Relaxed structures: Ru2Hf2C3

A uniaxial stress strained Ru2Hf2C3 along [001]. Positive strain is tensile. Indices refer to the conventional cell of the ordered crystal (C2/m). The atoms and the rest of the lattice relaxed, so that the only stress is the imposed one.

Ru2Hf2C3 (C2/m), +0.75% uniaxial strain along [001], relaxed in r2SCAN (VASP):
{"group": "C2/m", "cell": {"a": 10.611, "b": 3.223, "c": 5.38, "beta": 108.56}, "sites": [["C", "2a", 0, 0, 0], ["C", "4i", 0.2421, 0, 0.7436], ["Hf", "4i", 0.1118, 0.5, 0.8447], ["Ru", "4i", 0.1573, 0, 0.3418]]}

Ru2Hf2C3 (C2/m), +0.75% uniaxial strain along [001], relaxed in PBEsol (GPAW):
{"group": "C2/m", "cell": {"a": 10.574, "b": 3.213, "c": 5.346, "beta": 108.77}, "sites": [["C", "2a", 0, 0, 0], ["C", "4i", 0.2431, 0, 0.7428], ["Hf", "4i", 0.1114, 0.5, 0.8417], ["Ru", "4i", 0.1569, 0, 0.34]]}

Ru2Hf2C3 (C2/m), +1.5% uniaxial strain along [001], relaxed in r2SCAN (VASP):
{"group": "C2/m", "cell": {"a": 10.6, "b": 3.217, "c": 5.42, "beta": 108.72}, "sites": [["C", "2a", 0, 0, 0], ["C", "4i", 0.2416, 0, 0.7429], ["Hf", "4i", 0.1117, 0.5, 0.8458], ["Ru", "4i", 0.1576, 0, 0.3422]]}

Ru2Hf2C3 (C2/m), +1.5% uniaxial strain along [001], relaxed in PBEsol (GPAW):
{"group": "C2/m", "cell": {"a": 10.565, "b": 3.207, "c": 5.386, "beta": 108.97}, "sites": [["C", "2a", 0, 0, 0], ["C", "4i", 0.2425, 0, 0.742], ["Hf", "4i", 0.1114, 0.5, 0.8428], ["Ru", "4i", 0.1572, 0, 0.3402]]}

Ru2Hf2C3 (C2/m), +2.25% uniaxial strain along [001], relaxed in r2SCAN (VASP):
{"group": "C2/m", "cell": {"a": 10.587, "b": 3.211, "c": 5.459, "beta": 108.86}, "sites": [["C", "2a", 0, 0, 0], ["C", "4i", 0.2411, 0, 0.7422], ["Hf", "4i", 0.1115, 0.5, 0.8468], ["Ru", "4i", 0.158, 0, 0.3427]]}

Ru2Hf2C3 (C2/m), +2.25% uniaxial strain along [001], relaxed in PBEsol (GPAW):
{"group": "C2/m", "cell": {"a": 10.555, "b": 3.201, "c": 5.426, "beta": 109.17}, "sites": [["C", "2a", 0, 0, 0], ["C", "4i", 0.2419, 0, 0.7412], ["Hf", "4i", 0.1112, 0.5, 0.8438], ["Ru", "4i", 0.1575, 0, 0.3404]]}

Ru2Hf2C3 (C2/m), +2.25% uniaxial strain along [001], other dimensions held, relaxed in r2SCAN (VASP):
{"group": "C2/m", "cell": {"a": 10.646, "b": 3.23, "c": 5.46, "beta": 108.78}, "sites": [["C", "2a", 0, 0, 0], ["C", "4i", 0.2412, 0, 0.7419], ["Hf", "4i", 0.1118, 0.5, 0.848], ["Ru", "4i", 0.1585, 0, 0.3422]]}

Ru2Hf2C3 (C2/m), +2.25% uniaxial strain along [001], other dimensions held, relaxed in PBEsol (GPAW):
{"group": "C2/m", "cell": {"a": 10.608, "b": 3.219, "c": 5.426, "beta": 108.95}, "sites": [["C", "2a", 0, 0, 0], ["C", "4i", 0.2421, 0, 0.7408], ["Hf", "4i", 0.1116, 0.5, 0.8452], ["Ru", "4i", 0.1579, 0, 0.3401]]}
